Relaxed crystal structures

Sr2TaO4 (I4/mmm), relaxed in r2SCAN+rVV10:
{"group": "I4/mmm", "cell": {"a": 3.995, "c": 12.654}, "sites": [["Sr", "4e", 0, 0, 0.3533], ["Ta", "2a", 0, 0, 0], ["O", "4c", 0, 0.5, 0], ["O", "4e", 0, 0, 0.1628]]}

Sr2HfO4 (I4/mmm), no spin, relaxed in r2SCAN+rVV10:
{"group": "I4/mmm", "cell": {"a": 4.077, "c": 12.711}, "sites": [["Sr", "4e", 0, 0, 0.3527], ["Hf", "2a", 0, 0, 0], ["O", "4c", 0, 0.5, 0], ["O", "4e", 0, 0, 0.1646]]}

NaSrTa2O6 (Cmmm), relaxed in r2SCAN+rVV10:
{"group": "Cmmm", "cell": {"a": 7.897, "b": 7.914, "c": 4}, "sites": [["Na", "2a", 0, 0, 0], ["Sr", "2b", 0.5, 0, 0], ["Ta", "4f", 0.25, 0.25, 0.5], ["O", "4e", 0.25, 0.25, 0], ["O", "4h", 0.2209, 0, 0.5], ["O", "4j", 0, 0.2869, 0.5]]}

Sr2TaMoO6 (I4/m), relaxed in r2SCAN+rVV10:
{"group": "I4/m", "cell": {"a": 5.646, "c": 8.098}, "sites": [["Sr", "4d", 0, 0.5, 0.25], ["Ta", "2a", 0, 0, 0], ["Mo", "2b", 0, 0, 0.5], ["O", "4e", 0, 0, 0.2449], ["O", "8h", 0.1999, 0.2881, 0]]}

Sr4Ta3O10 (I4/mmm), relaxed in r2SCAN+rVV10:
{"group": "I4/mmm", "cell": {"a": 4.02, "c": 28.591}, "sites": [["Sr", "4e", 0, 0, 0.2963], ["Sr", "4e", 0, 0, 0.4312], ["Ta", "2a", 0, 0, 0], ["Ta", "4e", 0, 0, 0.1408], ["O", "4c", 0, 0.5, 0], ["O", "4e", 0, 0, 0.0708], ["O", "4e", 0, 0, 0.212], ["O", "8g", 0, 0.5, 0.1403]]}

Sr2CeTaO6 (C2/m), relaxed in r2SCAN+rVV10:
{"group": "C2/m", "cell": {"a": 10.139, "b": 5.922, "c": 5.979, "beta": 124.37}, "sites": [["Sr", "4i", 0.2461, 0, 0.7276], ["Ce", "2a", 0, 0, 0], ["Ta", "2d", 0, 0.5, 0.5], ["O", "4i", 0.275, 0, 0.1708], ["O", "8j", 0.0601, 0.265, 0.3343]]}

KSrTa2O6 (P4/mmm), relaxed in r2SCAN+rVV10:
{"group": "P4/mmm", "cell": {"a": 5.659, "c": 3.999}, "sites": [["K", "1a", 0, 0, 0], ["Sr", "1c", 0.5, 0.5, 0], ["Ta", "2e", 0, 0.5, 0.5], ["O", "2f", 0, 0.5, 0], ["O", "4k", 0.2569, 0.2569, 0.5]]}

NaSr2Ta3O9 (P-3m1), relaxed in r2SCAN+rVV10:
{"group": "P-3m1", "cell": {"a": 5.648, "c": 6.923}, "sites": [["Na", "1a", 0, 0, 0], ["Sr", "2d", "1/3", "2/3", 0.3276], ["Ta", "1b", 0, 0, 0.5], ["Ta", "2d", "1/3", "2/3", 0.8354], ["O", "3e", 0.5, 0, 0], ["O", "6i", 0.1683, 0.8317, 0.6635]]}

Sr2Ta5O9 (P4/mmm), relaxed in r2SCAN+rVV10:
{"group": "P4/mmm", "cell": {"a": 4.133, "c": 11.966}, "sites": [["Sr", "2g", 0, 0, 0.1714], ["Ta", "1c", 0.5, 0.5, 0], ["Ta", "2e", 0, 0.5, 0.5], ["Ta", "2h", 0.5, 0.5, 0.3365], ["O", "1b", 0, 0, 0.5], ["O", "2f", 0, 0.5, 0], ["O", "2h", 0.5, 0.5, 0.162], ["O", "4i", 0, 0.5, 0.3206]]}
